Relaxed structures from a DFT study of these cases:
- W(CO)6 adsorbed on a full inhibitor layer of (dimethylamino)trimethylsilane (bound by SiMe3(NMe2) + H* → SiC3H9* + C2H7N; 2.7 per nm²) on amorphous Al2O3 with 7.2 OH per nm²
- the reaction W(CO)6 → W(CO)5* + CO at a full inhibitor layer of (dimethylamino)trimethylsilane (bound by SiMe3(NMe2) + H* → SiC3H9* + C2H7N; 2.7 per nm²) on amorphous Al2O3 with 7.2 OH per nm²
- W(CO)6 adsorbed on a full inhibitor layer of (dimethylamino)trimethylsilane (bound by SiMe3(NMe2) + H* → SiC3H9* + C2H7N; 2.7 per nm²), less one molecule per cell, on amorphous Al2O3 with 7.2 OH per nm²
- the reaction W(CO)6 → W(CO)5* + CO at a full inhibitor layer of (dimethylamino)trimethylsilane (bound by SiMe3(NMe2) + H* → SiC3H9* + C2H7N; 2.7 per nm²), less one molecule per cell, on amorphous Al2O3 with 7.2 OH per nm²

They can include metastable forms and reference structures, such as a clean host or a free molecule. Learned potentials proposed many of the starting structures, and made any amorphous part.

A slab (Al36C15H38O67Si3W), relaxed in r2SCAN+rVV10 with the first 52 atoms held:
160
Lattice="10.3634 0 0 -0.0736 10.699 0 0 0 32.5" pbc="T T F"
H 0.559 4.656 6
H 9.607 0.713 6.199
H 5.632 10.403 6.731
O 0.467 5.129 6.829
O 9.748 10.666 6.761
H 9.216 6.821 7.071
O 5.081 10.394 7.52
H 5.85 3.325 7.611
H 1.074 0.032 7.696
O 8.667 6.339 7.703
O 9.895 2.857 7.856
O 7.309 9.059 7.923
O 7.394 1.112 8.008
O 5.21 2.731 8.013
O 2.407 3.369 8.13
Al 9.449 4.684 8.081
Al 1.776 5.05 8.104
O 2.843 6.349 8.106
Al 8.641 10.293 8.097
O 1.708 0.529 8.281
Al 1.059 2.227 8.485
Al 5.694 1.061 8.626
O 7.882 4.029 8.639
O 9.609 8.793 8.656
Al 8.473 2.212 8.85
Al 5.698 9.097 8.78
Al 8.071 7.672 8.858
O 3.776 9.044 9.201
Al 3.864 3.176 9.336
O 0.419 4.942 9.326
O 9.387 0.712 9.424
Al 3.141 7.388 9.432
O 4.031 1.361 9.509
O 6.329 7.542 9.528
Al 2.936 10.63 9.5
O 5.972 10.427 9.972
Al 6.879 4.149 10.114
O 0.801 2.328 10.245
O 5.134 4.168 10.174
Al 10.305 8.272 10.16
O 1.593 7.613 10.329
O 9.011 7.104 10.36
O 7.605 2.534 10.503
O 2.728 4.054 10.619
Al 0.226 0.58 10.739
O 4.096 6.629 10.674
Al 0.954 4.024 10.781
O 1.936 10.629 10.955
O 7.274 5.504 11.122
Al 5.875 6.843 11.183
O 9.971 9.604 11.252
Al 4.009 4.947 11.604
Al 5.879 10.118 11.637
Al 8.89 5.925 11.7
O 10.066 4.555 11.952
Al 8.003 1.815 12.093
Al 2 7.282 12.086
O 9.722 1.306 12.205
O 6.373 8.454 12.189
O 4.383 10.544 12.491
O 6.868 0.551 12.588
O 2.477 5.652 12.569
O 5.239 5.969 12.614
O 0.294 7.453 12.685
Al 2.549 10.397 12.701
O 4.487 3.602 12.809
Al 10.097 9.151 12.901
O 2.757 8.53 13.082
O 7.594 3.116 13.173
O 2.293 1.445 13.299
O 8.631 5.942 13.504
O 0.891 10.238 13.535
Al 0.368 1.223 13.723
Al 3.497 2.554 13.796
Al 6.007 3.347 13.81
Al 9.707 4.357 13.825
Al 7.079 8.526 13.865
Al 5.362 0.246 14.023
O 8.826 8.627 13.965
Al 2.263 5.404 14.307
Al 5.147 6.154 14.316
O 0.207 2.889 14.356
O 5.051 1.916 14.5
O 0.559 5.527 14.541
Al 9.968 7.06 14.45
H 1.617 3.345 14.848
O 2.576 3.716 14.805
O 6.508 7.155 14.78
O 6.601 9.989 14.796
O 6.038 4.731 14.929
O 3.512 6.554 14.869
O 3.83 10.042 14.883
O 9.418 0.838 14.954
Al 2.862 8.338 14.961
Al 7.652 5.639 15.088
O 1.018 8.031 15.216
O 8.642 4.171 15.337
Al 8.015 10.668 15.7
Al 9.226 2.523 15.756
H 3.762 10.279 15.819
O 8.864 6.765 15.935
H 0.927 8.124 16.174
O 7.602 1.625 16.282
H 8.555 7.601 16.334
O 3.053 8.468 16.716
H 6.921 1.939 16.88
O 8.41 9.481 16.89
H 0.864 5.49 17.06
H 6.09 7.628 17.132
O 10.162 2.588 17.198
H 5.436 10.535 17.332
H 2.257 4.495 17.519
H 0.548 0.556 17.587
H 1.2 9.633 17.552
H 5.056 6.368 17.838
C 1.316 4.923 17.879
H 3.939 0.394 17.967
C 5.422 7.394 17.963
Si 3.993 8.601 18.032
C 0.529 10.295 18.104
C 4.672 10.36 18.097
O 5.61 3.154 18.174
H 8.411 4.934 18.31
Si 9.198 9.569 18.341
Si 0.136 3.58 18.434
H 9.962 7.199 18.41
H 1.551 5.618 18.687
H 6.008 7.433 18.885
C 9.35 7.85 19.039
H 8.124 0.933 19.121
C 8.911 4.336 19.077
H 0.993 10.475 19.076
H 5.136 10.571 19.063
H 8.378 7.369 19.158
C 5.477 3.332 19.299
H 8.234 3.534 19.379
H 1.877 2.189 19.547
H 2.318 7.486 19.494
C 8.211 10.627 19.524
C 3.039 8.297 19.609
H 7.237 10.179 19.735
C 0.905 2.602 19.831
H 9.081 4.979 19.943
H 2.493 9.181 19.938
H 9.822 7.887 20.026
H 0.262 1.765 20.114
H 3.724 8.019 20.416
H 8.811 0.036 20.476
H 1.041 3.225 20.717
C 3.511 4.651 21.116
O 2.559 5.282 21.089
C 6.252 5.381 21.241
O 6.796 6.386 21.223
W 5.253 3.594 21.315
O 3.695 0.808 21.424
C 4.248 1.807 21.385
C 7.043 2.673 21.707
O 8.046 2.205 21.989
C 5.023 3.788 23.342
O 4.891 3.887 24.472

A slab (Al36C15H38O67Si3W), relaxed in r2SCAN+rVV10 with the first 52 atoms held:
160
Lattice="10.3634 0 0 -0.0736 10.699 0 0 0 32.5" pbc="T T F"
H 0.559 4.656 6
H 9.607 0.713 6.199
H 5.632 10.403 6.731
O 0.467 5.129 6.829
O 9.748 10.666 6.761
H 9.216 6.821 7.071
O 5.081 10.394 7.52
H 5.85 3.325 7.611
H 1.074 0.032 7.696
O 8.667 6.339 7.703
O 9.895 2.857 7.856
O 7.309 9.059 7.923
O 7.394 1.112 8.008
O 5.21 2.731 8.013
O 2.407 3.369 8.13
Al 9.449 4.684 8.081
Al 1.776 5.05 8.104
O 2.843 6.349 8.106
Al 8.641 10.293 8.097
O 1.708 0.529 8.281
Al 1.059 2.227 8.485
Al 5.694 1.061 8.626
O 7.882 4.029 8.639
O 9.609 8.793 8.656
Al 8.473 2.212 8.85
Al 5.698 9.097 8.78
Al 8.071 7.672 8.858
O 3.776 9.044 9.201
Al 3.864 3.176 9.336
O 0.419 4.942 9.326
O 9.387 0.712 9.424
Al 3.141 7.388 9.432
O 4.031 1.361 9.509
O 6.329 7.542 9.528
Al 2.936 10.63 9.5
O 5.972 10.427 9.972
Al 6.879 4.149 10.114
O 0.801 2.328 10.245
O 5.134 4.168 10.174
Al 10.305 8.272 10.16
O 1.593 7.613 10.329
O 9.011 7.104 10.36
O 7.605 2.534 10.503
O 2.728 4.054 10.619
Al 0.226 0.58 10.739
O 4.096 6.629 10.674
Al 0.954 4.024 10.781
O 1.936 10.629 10.955
O 7.274 5.504 11.122
Al 5.875 6.843 11.183
O 9.971 9.604 11.252
Al 4.009 4.947 11.604
Al 5.878 10.12 11.643
Al 8.889 5.927 11.7
O 10.065 4.557 11.952
Al 8.006 1.813 12.091
Al 1.998 7.282 12.086
O 9.727 1.31 12.202
O 6.371 8.453 12.194
O 4.382 10.538 12.511
O 6.874 0.548 12.587
O 2.473 5.649 12.562
O 5.239 5.97 12.614
O 0.292 7.453 12.682
Al 2.544 10.393 12.694
O 4.492 3.599 12.809
Al 10.095 9.151 12.902
O 2.754 8.53 13.084
O 7.602 3.113 13.175
O 2.299 1.439 13.301
O 8.629 5.947 13.504
O 0.889 10.24 13.53
Al 0.375 1.228 13.717
Al 3.503 2.549 13.795
Al 6.012 3.336 13.811
Al 9.709 4.36 13.823
Al 7.077 8.52 13.871
Al 5.357 0.231 14.047
O 8.826 8.626 13.968
Al 2.26 5.394 14.298
Al 5.149 6.145 14.316
O 0.216 2.895 14.354
O 5.052 1.908 14.501
O 0.559 5.532 14.536
Al 9.969 7.063 14.451
H 1.613 3.339 14.835
O 2.576 3.71 14.799
O 6.502 7.154 14.796
O 6.615 9.987 14.802
O 9.423 0.85 14.942
O 6.045 4.724 14.922
O 3.51 6.54 14.856
O 3.87 9.995 14.928
Al 2.867 8.319 14.963
Al 7.654 5.639 15.088
O 1.016 8.045 15.211
O 8.649 4.176 15.334
Al 8.028 10.676 15.69
Al 9.224 2.526 15.752
O 8.866 6.769 15.939
H 3.859 10.137 15.887
H 0.901 8.186 16.161
O 7.596 1.629 16.263
H 8.561 7.606 16.34
O 3.076 8.416 16.72
H 6.969 1.897 16.94
O 8.465 9.52 16.894
H 0.732 5.676 17.1
O 10.133 2.596 17.213
H 5.691 6.598 17.211
H 2.086 4.554 17.333
H 0.692 0.485 17.548
H 4.263 5.626 17.609
H 5.905 9.494 17.61
H 1.271 9.533 17.664
C 1.217 5.01 17.818
C 4.875 6.471 17.929
Si 3.903 8.069 18.074
C 0.608 10.261 18.134
H 8.349 5.016 18.174
Si 0.053 3.667 18.399
C 5.135 9.443 18.386
Si 9.214 9.692 18.358
H 4.622 10.408 18.438
O 5.586 2.285 18.507
H 9.668 7.268 18.638
H 1.585 5.603 18.657
H 8.567 1.278 18.923
H 5.331 6.214 18.89
C 8.793 4.413 18.971
H 1.038 10.495 19.112
H 8.082 3.627 19.236
C 9.138 8.035 19.207
H 8.104 7.696 19.326
H 5.647 9.291 19.341
H 7.331 0.102 19.408
C 8.403 0.294 19.367
H 1.81 7.556 19.356
H 1.86 2.406 19.494
C 5.428 2.19 19.64
C 2.781 8.004 19.571
C 0.898 2.807 19.828
H 8.916 5.058 19.844
H 2.593 9.008 19.955
H 0.315 1.975 20.226
H 9.591 8.08 20.201
H 8.786 0.319 20.391
H 3.245 7.425 20.373
H 1.089 3.509 20.645
O 3.577 4.907 21.314
C 4.141 3.921 21.442
O 2.449 0.426 21.494
C 3.389 1.076 21.512
W 5.133 2.142 21.658
C 6.057 0.326 21.883
C 6.942 3.065 21.95
O 6.461 9.998 22.037
O 7.959 3.54 22.159
C 4.83 2.257 23.683
O 4.657 2.347 24.808

A slab (Al36C15H38O67Si3W), relaxed in r2SCAN+rVV10 with the first 52 atoms held:
160
Lattice="10.3634 0 0 -0.0736 10.699 0 0 0 32.5" pbc="T T F"
H 0.559 4.656 6
H 9.607 0.713 6.199
H 5.632 10.403 6.731
O 0.467 5.129 6.829
O 9.748 10.666 6.761
H 9.216 6.821 7.071
O 5.081 10.394 7.52
H 5.85 3.325 7.611
H 1.074 0.032 7.696
O 8.667 6.339 7.703
O 9.895 2.857 7.856
O 7.309 9.059 7.923
O 7.394 1.112 8.008
O 5.21 2.731 8.013
O 2.407 3.369 8.13
Al 9.449 4.684 8.081
Al 1.776 5.05 8.104
O 2.843 6.349 8.106
Al 8.641 10.293 8.097
O 1.708 0.529 8.281
Al 1.059 2.227 8.485
Al 5.694 1.061 8.626
O 7.882 4.029 8.639
O 9.609 8.793 8.656
Al 8.473 2.212 8.85
Al 5.698 9.097 8.78
Al 8.071 7.672 8.858
O 3.776 9.044 9.201
Al 3.864 3.176 9.336
O 0.419 4.942 9.326
O 9.387 0.712 9.424
Al 3.141 7.388 9.432
O 4.031 1.361 9.509
O 6.329 7.542 9.528
Al 2.936 10.63 9.5
O 5.972 10.427 9.972
Al 6.879 4.149 10.114
O 0.801 2.328 10.245
O 5.134 4.168 10.174
Al 10.305 8.272 10.16
O 1.593 7.613 10.329
O 9.011 7.104 10.36
O 7.605 2.534 10.503
O 2.728 4.054 10.619
Al 0.226 0.58 10.739
O 4.096 6.629 10.674
Al 0.954 4.024 10.781
O 1.936 10.629 10.955
O 7.274 5.504 11.122
Al 5.875 6.843 11.183
O 9.971 9.604 11.252
Al 4.009 4.947 11.604
Al 5.879 10.118 11.637
Al 8.89 5.925 11.7
O 10.067 4.556 11.953
Al 8.002 1.815 12.093
Al 2 7.282 12.085
O 9.721 1.306 12.205
O 6.372 8.454 12.189
O 4.383 10.545 12.49
O 6.868 0.548 12.591
O 2.477 5.652 12.569
O 5.24 5.968 12.613
O 0.295 7.454 12.686
Al 2.55 10.399 12.702
O 4.484 3.604 12.812
Al 10.097 9.152 12.902
O 2.758 8.531 13.079
O 7.59 3.115 13.172
O 2.292 1.449 13.298
O 8.634 5.944 13.504
O 0.891 10.24 13.536
Al 0.367 1.225 13.722
Al 3.496 2.555 13.799
Al 6.005 3.349 13.811
Al 9.711 4.359 13.827
Al 7.079 8.527 13.864
Al 5.363 0.247 14.021
O 8.826 8.629 13.965
Al 2.264 5.404 14.306
Al 5.148 6.155 14.315
O 0.205 2.89 14.357
O 5.05 1.916 14.501
O 0.561 5.529 14.546
Al 9.969 7.061 14.451
O 2.579 3.719 14.813
O 6.509 7.155 14.775
O 6.598 9.988 14.8
H 1.624 3.348 14.863
O 6.037 4.732 14.93
O 3.513 6.555 14.866
O 3.822 10.05 14.877
O 9.413 0.84 14.951
Al 2.862 8.339 14.957
Al 7.652 5.641 15.087
O 1.018 8.033 15.215
O 8.641 4.172 15.335
Al 8.014 10.668 15.701
Al 9.224 2.524 15.752
H 3.742 10.295 15.81
O 8.865 6.765 15.935
H 0.932 8.122 16.175
O 7.596 1.625 16.281
H 8.558 7.601 16.336
O 3.055 8.465 16.709
H 6.911 1.942 16.874
O 8.425 9.485 16.888
H 0.833 5.481 17.112
H 6.212 7.933 17.125
O 10.154 2.586 17.198
H 5.284 0.025 17.394
H 1.174 9.649 17.577
H 0.538 0.574 17.68
H 2.209 4.526 17.691
H 5.278 6.531 17.692
C 5.538 7.575 17.904
C 1.234 4.937 17.973
Si 3.992 8.622 18.024
H 3.694 0.395 18.102
O 5.41 3.143 18.174
H 8.34 4.954 18.215
C 0.514 10.294 18.162
C 4.493 10.435 18.172
H 9.924 7.196 18.43
Si 9.175 9.569 18.359
Si 0.041 3.578 18.456
H 1.387 5.651 18.784
H 6.081 7.594 18.852
C 8.77 4.322 18.997
H 8.096 0.937 19.12
C 9.316 7.849 19.06
H 0.987 10.432 19.138
H 4.976 10.639 19.13
H 8.063 3.517 19.214
H 8.341 7.372 19.179
C 5.293 3.316 19.302
H 2.949 7.008 19.549
C 8.143 10.62 19.51
C 3.097 8.089 19.57
H 7.151 10.183 19.646
H 1.732 2.219 19.68
H 2.118 8.554 19.687
C 0.729 2.6 19.895
H 8.874 4.931 19.899
H 9.789 7.884 20.046
H 0.091 1.741 20.114
H 8.682 -0.001 20.495
H 3.69 8.325 20.458
H 0.779 3.211 20.797
C 3.343 4.557 21.235
C 6.06 5.391 21.202
O 6.568 6.413 21.155
W 5.134 3.568 21.327
O 2.369 5.152 21.28
C 4.185 1.752 21.437
O 3.658 0.741 21.5
C 6.97 2.712 21.64
O 8.001 2.288 21.888
C 5.005 3.75 23.363
O 4.936 3.842 24.499

A slab (Al36C9H38O61Si3), relaxed in r2SCAN+rVV10 with the first 52 atoms held:
147
Lattice="10.3634 0 0 -0.0736 10.699 0 0 0 27.5" pbc="T T F"
H 0.559 4.656 6
H 9.607 0.713 6.199
H 5.632 10.403 6.731
O 0.467 5.129 6.829
O 9.748 10.666 6.761
H 9.216 6.821 7.071
O 5.081 10.394 7.52
H 5.85 3.325 7.611
H 1.074 0.032 7.696
O 8.667 6.339 7.703
O 9.895 2.857 7.856
O 7.309 9.059 7.923
O 7.394 1.112 8.008
O 5.21 2.731 8.013
O 2.407 3.369 8.13
Al 9.449 4.684 8.081
Al 1.776 5.05 8.104
O 2.843 6.349 8.106
Al 8.641 10.293 8.097
O 1.708 0.529 8.281
Al 1.059 2.227 8.485
Al 5.694 1.061 8.626
O 7.882 4.029 8.639
O 9.609 8.793 8.656
Al 8.473 2.212 8.85
Al 5.698 9.097 8.78
Al 8.071 7.672 8.858
O 3.776 9.044 9.201
Al 3.864 3.176 9.336
O 0.419 4.942 9.326
O 9.387 0.712 9.424
Al 3.141 7.388 9.432
O 4.031 1.361 9.509
O 6.329 7.542 9.528
Al 2.936 10.63 9.5
O 5.972 10.427 9.972
Al 6.879 4.149 10.114
O 0.801 2.328 10.245
O 5.134 4.168 10.174
Al 10.305 8.272 10.16
O 1.593 7.613 10.329
O 9.011 7.104 10.36
O 7.605 2.534 10.503
O 2.728 4.054 10.619
Al 0.226 0.58 10.739
O 4.096 6.629 10.674
Al 0.954 4.024 10.781
O 1.936 10.629 10.955
O 7.274 5.504 11.122
Al 5.875 6.843 11.183
O 9.971 9.604 11.252
Al 4.009 4.947 11.604
Al 5.878 10.119 11.639
Al 8.89 5.925 11.7
O 10.065 4.553 11.953
Al 8.003 1.815 12.092
Al 1.998 7.281 12.085
O 9.723 1.309 12.205
O 6.372 8.454 12.19
O 4.382 10.543 12.497
O 6.868 0.551 12.588
O 2.476 5.651 12.566
O 5.24 5.969 12.614
O 0.291 7.451 12.682
Al 2.547 10.395 12.698
O 4.49 3.6 12.807
Al 10.097 9.15 12.902
O 2.754 8.531 13.08
O 7.598 3.115 13.176
O 2.294 1.443 13.298
O 8.63 5.941 13.505
O 0.889 10.239 13.535
Al 0.368 1.225 13.722
Al 3.5 2.551 13.792
Al 6.009 3.343 13.811
Al 9.706 4.354 13.827
Al 7.078 8.523 13.865
Al 5.363 0.241 14.03
O 8.826 8.627 13.966
Al 2.261 5.4 14.304
Al 5.148 6.151 14.316
O 0.211 2.889 14.364
Al 9.967 7.058 14.448
O 5.05 1.913 14.5
O 0.558 5.526 14.538
H 1.619 3.343 14.845
O 2.578 3.714 14.801
O 6.507 7.154 14.782
O 6.607 9.987 14.798
O 9.412 0.843 14.949
O 6.039 4.728 14.93
O 3.511 6.549 14.862
O 3.844 10.026 14.897
Al 2.862 8.331 14.957
Al 7.652 5.638 15.091
O 1.014 8.033 15.209
O 8.643 4.17 15.34
Al 8.02 10.664 15.699
Al 9.228 2.523 15.764
H 3.794 10.237 15.84
O 8.865 6.766 15.936
H 0.918 8.139 16.165
O 7.593 1.62 16.281
H 8.558 7.6 16.34
O 3.05 8.445 16.711
O 8.418 9.499 16.908
H 6.986 1.878 16.976
H 0.726 5.575 17.084
O 10.131 2.579 17.226
H 6.051 7.434 17.202
H 2.146 4.57 17.426
H 5.571 10.291 17.442
H 0.615 0.501 17.518
H 1.241 9.567 17.593
H 4.887 6.189 17.705
C 1.224 4.978 17.851
H 4.09 0.259 18.013
C 5.311 7.166 17.96
Si 3.968 8.468 18.048
C 0.572 10.271 18.09
C 4.763 10.171 18.172
H 8.353 4.894 18.333
Si 0.103 3.6 18.443
Si 9.213 9.619 18.354
H 9.812 7.205 18.492
H 1.507 5.638 18.674
H 5.831 7.062 18.916
H 8.346 1.097 19.068
C 8.872 4.324 19.11
C 9.273 7.921 19.118
H 1.024 10.506 19.057
H 5.192 10.344 19.161
H 8.272 7.516 19.284
H 2.099 7.532 19.399
C 8.381 0.091 19.494
H 1.914 2.239 19.459
H 8.2 3.536 19.461
C 2.945 8.194 19.592
H 7.288 10.462 19.694
C 0.988 2.695 19.819
H 9.048 5.004 19.947
H 2.544 9.13 19.983
H 9.782 7.956 20.086
H 0.372 1.902 20.247
H 3.55 7.738 20.38
H 8.9 0.163 20.454
H 1.25 3.387 20.624

A slab (Al36C9H38O61Si3), relaxed in r2SCAN+rVV10 with the first 52 atoms held:
147
Lattice="10.3634 0 0 -0.0736 10.699 0 0 0 27.5" pbc="T T F"
H 0.559 4.656 6
H 9.607 0.713 6.199
H 5.632 10.403 6.731
O 0.467 5.129 6.829
O 9.748 10.666 6.761
H 9.216 6.821 7.071
O 5.081 10.394 7.52
H 5.85 3.325 7.611
H 1.074 0.032 7.696
O 8.667 6.339 7.703
O 9.895 2.857 7.856
O 7.309 9.059 7.923
O 7.394 1.112 8.008
O 5.21 2.731 8.013
O 2.407 3.369 8.13
Al 9.449 4.684 8.081
Al 1.776 5.05 8.104
O 2.843 6.349 8.106
Al 8.641 10.293 8.097
O 1.708 0.529 8.281
Al 1.059 2.227 8.485
Al 5.694 1.061 8.626
O 7.882 4.029 8.639
O 9.609 8.793 8.656
Al 8.473 2.212 8.85
Al 5.698 9.097 8.78
Al 8.071 7.672 8.858
O 3.776 9.044 9.201
Al 3.864 3.176 9.336
O 0.419 4.942 9.326
O 9.387 0.712 9.424
Al 3.141 7.388 9.432
O 4.031 1.361 9.509
O 6.329 7.542 9.528
Al 2.936 10.63 9.5
O 5.972 10.427 9.972
Al 6.879 4.149 10.114
O 0.801 2.328 10.245
O 5.134 4.168 10.174
Al 10.305 8.272 10.16
O 1.593 7.613 10.329
O 9.011 7.104 10.36
O 7.605 2.534 10.503
O 2.728 4.054 10.619
Al 0.226 0.58 10.739
O 4.096 6.629 10.674
Al 0.954 4.024 10.781
O 1.936 10.629 10.955
O 7.274 5.504 11.122
Al 5.875 6.843 11.183
O 9.971 9.604 11.252
Al 4.009 4.947 11.604
Al 5.888 10.121 11.64
Al 8.887 5.93 11.695
O 10.051 4.545 11.948
Al 8.013 1.816 12.089
Al 1.996 7.271 12.089
O 9.741 1.322 12.217
O 6.378 8.451 12.187
O 4.39 10.53 12.499
O 6.89 0.548 12.581
O 2.472 5.647 12.566
O 5.24 5.965 12.613
O 0.277 7.443 12.678
Al 2.553 10.391 12.702
O 4.51 3.569 12.771
Al 10.089 9.138 12.897
O 2.743 8.53 13.078
O 7.623 3.118 13.18
O 2.3 1.428 13.319
O 8.616 5.943 13.501
O 0.878 10.222 13.545
Al 0.396 1.204 13.719
Al 3.483 2.59 13.826
Al 6.007 3.333 13.787
Al 9.676 4.37 13.802
Al 7.069 8.515 13.865
Al 5.341 0.24 14.038
O 8.819 8.637 13.975
O 0.29 2.915 14.35
Al 2.267 5.355 14.316
Al 5.134 6.137 14.316
O 5.058 1.912 14.499
O 0.544 5.515 14.516
Al 9.971 7.05 14.451
H 1.24 3.254 14.671
O 2.606 3.731 14.793
O 6.497 7.147 14.781
O 6.601 9.987 14.793
O 9.404 0.918 14.945
O 6.046 4.717 14.916
O 3.505 6.556 14.855
O 3.829 10.022 14.896
Al 2.859 8.314 14.956
Al 7.639 5.637 15.081
O 1.01 8.02 15.217
O 8.647 4.154 15.324
Al 8.029 10.66 15.668
Al 9.154 2.527 15.838
H 3.752 10.254 15.833
O 8.86 6.749 15.933
H 0.936 8.082 16.179
O 7.57 1.595 16.308
H 8.559 7.583 16.34
O 3.043 8.433 16.713
O 8.47 9.511 16.874
H 6.928 1.817 16.983
H 0.658 5.567 17.036
H 6.204 7.807 17.231
O 10.1 2.612 17.257
H 2.106 4.635 17.451
H 1.228 9.658 17.549
H 5.297 10.545 17.489
H 0.613 0.592 17.648
H 5.175 6.409 17.615
C 1.165 5.033 17.844
C 5.467 7.415 17.934
Si 3.958 8.517 18.049
H 3.768 0.304 18.115
C 0.577 10.313 18.131
C 4.529 10.305 18.234
Si 9.219 9.637 18.344
H 8.304 4.923 18.353
Si 0.072 3.652 18.465
H 9.85 7.232 18.491
H 1.4 5.749 18.633
H 5.946 7.32 18.913
H 8.323 1.103 19.057
C 8.828 4.355 19.127
C 9.281 7.937 19.102
H 1.051 10.451 19.107
H 8.281 7.519 19.233
H 4.968 10.496 19.216
C 8.319 0.085 19.453
H 1.889 2.303 19.486
H 8.165 3.557 19.473
C 3.006 7.996 19.572
H 1.968 8.328 19.554
H 7.21 10.456 19.559
H 3.008 6.908 19.666
C 0.957 2.749 19.842
H 8.993 5.033 19.968
H 9.756 7.973 20.086
H 0.343 1.947 20.258
H 8.759 0.122 20.453
H 3.472 8.4 20.475
H 1.206 3.436 20.655

A slab (Al36C15H38O67Si3W), relaxed in r2SCAN+rVV10 with the first 52 atoms held:
160
Lattice="10.3634 0 0 -0.0736 10.699 0 0 0 32.5" pbc="T T F"
H 0.559 4.656 6
H 9.607 0.713 6.199
H 5.632 10.403 6.731
O 0.467 5.129 6.829
O 9.748 10.666 6.761
H 9.216 6.821 7.071
O 5.081 10.394 7.52
H 5.85 3.325 7.611
H 1.074 0.032 7.696
O 8.667 6.339 7.703
O 9.895 2.857 7.856
O 7.309 9.059 7.923
O 7.394 1.112 8.008
O 5.21 2.731 8.013
O 2.407 3.369 8.13
Al 9.449 4.684 8.081
Al 1.776 5.05 8.104
O 2.843 6.349 8.106
Al 8.641 10.293 8.097
O 1.708 0.529 8.281
Al 1.059 2.227 8.485
Al 5.694 1.061 8.626
O 7.882 4.029 8.639
O 9.609 8.793 8.656
Al 8.473 2.212 8.85
Al 5.698 9.097 8.78
Al 8.071 7.672 8.858
O 3.776 9.044 9.201
Al 3.864 3.176 9.336
O 0.419 4.942 9.326
O 9.387 0.712 9.424
Al 3.141 7.388 9.432
O 4.031 1.361 9.509
O 6.329 7.542 9.528
Al 2.936 10.63 9.5
O 5.972 10.427 9.972
Al 6.879 4.149 10.114
O 0.801 2.328 10.245
O 5.134 4.168 10.174
Al 10.305 8.272 10.16
O 1.593 7.613 10.329
O 9.011 7.104 10.36
O 7.605 2.534 10.503
O 2.728 4.054 10.619
Al 0.226 0.58 10.739
O 4.096 6.629 10.674
Al 0.954 4.024 10.781
O 1.936 10.629 10.955
O 7.274 5.504 11.122
Al 5.875 6.843 11.183
O 9.971 9.604 11.252
Al 4.009 4.947 11.604
Al 8.888 5.922 11.684
Al 5.904 10.13 11.653
O 10.047 4.552 11.927
Al 8.052 1.806 12.073
Al 2.011 7.289 12.111
O 9.77 1.31 12.242
O 6.381 8.436 12.165
O 6.956 0.534 12.542
O 2.48 5.641 12.572
O 5.231 5.963 12.603
O 4.399 10.486 12.557
O 0.289 7.451 12.696
Al 2.54 10.375 12.7
O 4.497 3.567 12.762
Al 10.09 9.146 12.897
O 2.723 8.542 13.142
O 7.669 3.126 13.154
O 2.352 1.409 13.324
O 8.631 5.925 13.493
O 0.858 10.238 13.572
Al 6.033 3.304 13.722
Al 0.41 1.225 13.781
Al 3.512 2.576 13.831
Al 9.658 4.335 13.785
Al 7.071 8.491 13.832
O 8.816 8.667 13.97
Al 5.272 0.171 14.12
O 0.39 2.966 14.175
Al 2.284 5.36 14.31
Al 5.147 6.132 14.302
O 5.077 1.886 14.448
Al 9.995 7.034 14.448
O 0.563 5.491 14.51
H 1.214 3.26 14.64
O 6.584 9.949 14.744
O 6.08 4.688 14.829
O 6.506 7.132 14.76
O 2.751 3.763 14.924
O 3.51 6.566 14.853
O 9.371 1.057 15.037
Al 7.645 5.632 15.063
Al 2.86 8.285 15.119
O 3.87 9.919 15.072
O 8.659 4.126 15.338
O 1.008 8.021 15.269
Al 8.019 10.626 15.59
O 8.854 6.751 15.881
H 3.951 10.047 16.032
C 1.373 0.732 16.078
Al 8.836 2.53 16.072
O 7.346 1.486 16.21
H 0.842 8.106 16.218
H 8.557 7.594 16.273
H 6.59 1.555 16.799
O 8.488 9.458 16.763
O 3.047 8.328 16.918
O 1.225 10.617 16.853
C 4.524 5.196 17.066
O 5.367 5.978 17.134
O 4.811 1.214 17.2
C 4.234 2.221 17.189
W 3.063 3.824 17.274
C 1.557 5.211 17.296
O 0.676 5.933 17.329
O 9.401 2.652 17.691
H 7.169 4.558 17.892
H 5.896 9.895 18.195
C 1.809 2.58 18.272
H 7.338 6.982 18.264
Si 8.277 9.302 18.398
H 9.072 6.981 18.51
H 6.405 3.137 18.615
Si 3.138 8.357 18.564
H 6.906 0.586 18.746
C 7.141 3.928 18.783
C 8.149 7.487 18.786
H 5.595 7.833 18.811
C 6.711 10.206 18.848
H 3.986 0.027 18.942
H 9.961 0.349 19.024
H 0.281 9.465 18.981
O 1.331 1.977 19.125
Si 8.843 3.235 19.132
H 0.767 7.542 19.142
H 2.16 10.608 19.088
C 3.522 4.075 19.161
H 10.022 5.461 19.317
C 4.673 7.603 19.328
C 9.745 9.999 19.274
C 3.094 10.09 19.267
H 4.613 6.524 19.447
C 1.786 7.441 19.5
H 6.762 4.547 19.6
H 2.002 6.376 19.587
C 9.907 4.56 19.905
H 7.993 7.335 19.858
H 6.394 10.011 19.875
H 0.535 4.194 20.175
O 3.792 4.191 20.276
H 4.746 8.026 20.335
H 8.086 1.131 20.365
H 9.653 9.916 20.36
H 3.192 9.985 20.352
C 8.679 2.022 20.547
H 1.811 7.848 20.516
H 9.415 4.849 20.839
H 9.652 1.714 20.929
H 8.181 2.586 21.344
